Relaxed surfaces of Ti2Zr2AsC3 (P63/mmc)

Miller indices refer to the conventional cell with roughly a = 3.3 Å, c = 22.6 Å. A slab's termination, or an adsorbate's site, needn't be the most stable one. Unless it was free, the lattice is the bulk crystal's, which may come from another functional.

A (10-10) slab (8 As, 24 C, 16 Ti and 16 Zr atoms), relaxed in r2SCAN with the first 40 atoms held:
64
Lattice="3.2929 0 0 0 22.5454 0 0 0 31.1597" pbc="T T F"
Zr 1.646 1.331 12.253
Zr 1.646 9.942 12.253
C 1.646 14.072 12.253
C 1.646 19.747 12.253
C 0 2.799 13.203
C 0 8.474 13.203
Zr 0 12.604 13.203
As 0 16.909 13.203
Zr 0 21.214 13.203
C 1.646 0 14.154
Ti 1.646 3.839 14.154
Ti 1.646 7.434 14.154
C 1.646 11.273 14.154
Ti 1.646 15.111 14.154
Ti 1.646 18.707 14.154
Zr 0 1.331 15.105
As 0 5.636 15.105
Zr 0 9.942 15.105
C 0 14.072 15.105
C 0 19.747 15.105
C 1.646 2.799 16.055
C 1.646 8.474 16.055
Zr 1.646 12.604 16.055
As 1.646 16.909 16.055
Zr 1.646 21.214 16.055
C 0 0 17.006
Ti 0 3.839 17.006
Ti 0 7.434 17.006
C 0 11.273 17.006
Ti 0 15.111 17.006
Ti 0 18.707 17.006
Zr 1.646 1.331 17.956
As 1.646 5.636 17.956
Zr 1.646 9.942 17.956
C 1.646 14.072 17.956
C 1.646 19.747 17.956
C 0 2.799 18.907
C 0 8.474 18.907
Zr 0 12.604 18.907
Zr 0 21.214 18.907
As 0 16.909 7.32
Ti 1.646 15.249 8.628
Ti 1.646 18.569 8.628
C 0 14.15 9.439
C 0 19.668 9.439
Zr 1.646 12.673 10.431
As 1.646 16.909 10.443
Zr 1.646 21.145 10.431
C 0 -0.002 11.242
C 0 11.275 11.242
Ti 0 15.132 11.367
Ti 0 18.686 11.367
Ti 1.646 3.859 19.793
Ti 1.646 7.413 19.793
C 1.646 0.002 19.918
C 1.646 11.271 19.918
Zr 0 1.401 20.729
As 0 5.636 20.717
Zr 0 9.872 20.729
C 1.646 2.878 21.72
C 1.646 8.395 21.72
Ti 0 3.976 22.531
Ti 0 7.296 22.531
As 1.646 5.636 23.84

A (10-10) slab with C2Zr4 beyond the crystal's formula (8 As, 26 C, 16 Ti and 20 Zr atoms), relaxed in r2SCAN:
70
Lattice="3.2929 0 0 0 22.5454 0 0 0 28.308" pbc="T T F"
As 0 16.909 7.322
Zr 0 12.82 7.73
Zr 0 20.999 7.73
C 1.646 11.505 8.408
C 1.646 22.313 8.408
Ti 1.646 15.323 8.683
Ti 1.646 18.495 8.683
Zr 0 1.154 9.446
Zr 0 10.119 9.446
C 0 14.186 9.496
C 0 19.632 9.496
C 1.646 2.598 10.312
C 1.646 8.675 10.312
Zr 1.646 12.749 10.465
Zr 1.646 21.069 10.465
As 1.646 16.909 10.575
Ti 0 3.671 11.186
Ti 0 7.602 11.186
C 0 11.344 11.298
C 0 22.474 11.298
Ti 0 15.168 11.51
Ti 0 18.65 11.51
As 1.646 5.636 11.818
Zr 1.646 1.249 12.232
Zr 1.646 10.024 12.232
C 1.646 14.107 12.404
C 1.646 19.711 12.404
C 0 2.771 13.07
C 0 8.501 13.07
Zr 0 12.639 13.265
Zr 0 21.179 13.265
As 0 16.909 13.444
Ti 1.646 3.845 13.986
Ti 1.646 7.428 13.986
C 1.646 0 14.154
C 1.646 11.273 14.154
Ti 1.646 15.118 14.322
Ti 1.646 18.7 14.322
As 0 5.636 14.864
Zr 0 1.366 15.043
Zr 0 9.906 15.043
C 0 14.044 15.238
C 0 19.774 15.238
C 1.646 2.834 15.904
C 1.646 8.438 15.904
Zr 1.646 12.522 16.076
Zr 1.646 21.296 16.076
As 1.646 16.909 16.49
Ti 0 3.896 16.798
Ti 0 7.377 16.798
C 0 0.072 17.01
C 0 11.201 17.01
Ti 0 14.943 17.122
Ti 0 18.875 17.122
As 1.646 5.636 17.732
Zr 1.646 1.476 17.843
Zr 1.646 9.797 17.843
C 1.646 13.871 17.996
C 1.646 19.947 17.996
C 0 2.913 18.811
C 0 8.359 18.811
Zr 0 12.427 18.862
Zr 0 21.391 18.862
Ti 1.646 4.05 19.625
Ti 1.646 7.223 19.625
C 1.646 0.232 19.9
C 1.646 11.04 19.9
Zr 0 1.547 20.578
Zr 0 9.726 20.578
As 0 5.636 20.986

A (10-10) slab with Zr4 beyond the crystal's formula (8 As, 24 C, 16 Ti and 20 Zr atoms), relaxed in r2SCAN:
68
Lattice="3.2929 0 0 0 22.5454 0 0 0 27.3574" pbc="T T F"
Zr 1.646 1.259 7.622
Zr 1.646 10.014 7.622
As 0 16.909 8.275
C 0 2.561 8.436
C 0 8.712 8.436
Zr 0 12.786 8.574
Zr 0 21.032 8.574
C 1.646 11.441 9.327
C 1.646 22.377 9.327
Ti 1.646 3.678 9.376
Ti 1.646 7.594 9.376
Ti 1.646 15.313 9.626
Ti 1.646 18.505 9.626
As 0 5.636 9.959
Zr 0 1.211 10.357
Zr 0 10.062 10.357
C 0 14.164 10.423
C 0 19.654 10.423
C 1.646 2.735 11.212
C 1.646 8.538 11.212
Zr 1.646 12.696 11.346
Zr 1.646 21.122 11.346
As 1.646 16.909 11.525
Ti 0 3.803 12.136
Ti 0 7.469 12.136
C 0 11.326 12.263
C 0 22.492 12.263
Ti 0 15.129 12.421
Ti 0 18.689 12.421
As 1.646 5.636 12.988
Zr 1.646 1.304 13.163
Zr 1.646 9.968 13.163
C 1.646 14.075 13.337
C 1.646 19.743 13.337
C 0 2.803 14.021
C 0 8.47 14.021
Zr 0 12.577 14.194
Zr 0 21.241 14.194
As 0 16.909 14.369
Ti 1.646 3.857 14.937
Ti 1.646 7.416 14.937
C 1.646 0.053 15.094
C 1.646 11.22 15.094
Ti 1.646 15.076 15.221
Ti 1.646 18.742 15.221
As 0 5.636 15.832
Zr 0 1.423 16.011
Zr 0 9.849 16.011
C 0 14.008 16.145
C 0 19.81 16.145
C 1.646 2.891 16.935
C 1.646 8.382 16.935
Zr 1.646 12.483 17
Zr 1.646 21.335 17
As 1.646 16.909 17.399
Ti 0 4.04 17.732
Ti 0 7.233 17.732
C 0 0.169 18.03
C 0 11.104 18.03
Ti 0 14.951 17.981
Ti 0 18.867 17.981
Zr 1.646 1.513 18.784
Zr 1.646 9.76 18.784
C 1.646 13.834 18.921
C 1.646 19.985 18.921
As 1.646 5.636 19.082
Zr 0 12.531 19.735
Zr 0 21.287 19.735

A (10-10) slab with C4Ti2Zr6 beyond the crystal's formula (6 As, 22 C, 14 Ti and 18 Zr atoms), relaxed in r2SCAN:
60
Lattice="3.2929 0 0 0 22.5454 0 0 0 28.308" pbc="T T F"
Zr 0 21.071 7.728
C 1.646 22.388 8.437
Ti 1.646 18.663 8.706
Zr 0 1.187 9.463
Zr 0 10.032 9.501
C 0 19.659 9.493
As 1.646 16.623 10.107
C 1.646 8.725 10.292
C 1.646 2.637 10.353
Zr 1.646 12.814 10.524
Zr 1.646 21.098 10.466
Ti 0 3.691 11.218
Ti 0 7.594 11.23
C 0 11.437 11.204
C 0 22.49 11.311
Ti 0 18.584 11.418
Ti 0 15.243 11.626
As 1.646 5.662 11.855
Zr 1.646 1.255 12.247
Zr 1.646 10.037 12.249
C 1.646 14.115 12.398
C 1.646 19.647 12.36
C 0 2.782 13.104
C 0 8.537 13.06
Zr 0 21.165 13.243
Zr 0 12.661 13.291
As 0 16.913 13.427
Ti 1.646 7.428 13.949
Ti 1.646 3.847 14.016
C 1.646 0 14.154
C 1.646 11.273 14.154
Ti 1.646 18.699 14.292
Ti 1.646 15.117 14.359
As 0 5.632 14.881
Zr 0 9.885 15.017
Zr 0 1.38 15.065
C 0 14.009 15.247
C 0 19.764 15.204
C 1.646 2.899 15.948
C 1.646 8.43 15.91
Zr 1.646 12.508 16.059
Zr 1.646 21.29 16.061
As 1.646 16.884 16.453
Ti 0 7.303 16.682
Ti 0 3.961 16.89
C 0 0.056 16.997
C 0 11.108 17.104
Ti 0 14.952 17.078
Ti 0 18.855 17.089
Zr 1.646 1.448 17.842
Zr 1.646 9.732 17.784
C 1.646 13.82 18.016
C 1.646 19.908 17.955
As 1.646 5.922 18.201
C 0 2.886 18.815
Zr 0 12.513 18.807
Zr 0 21.358 18.845
Ti 1.646 3.883 19.602
C 1.646 0.158 19.871
Zr 0 1.475 20.58
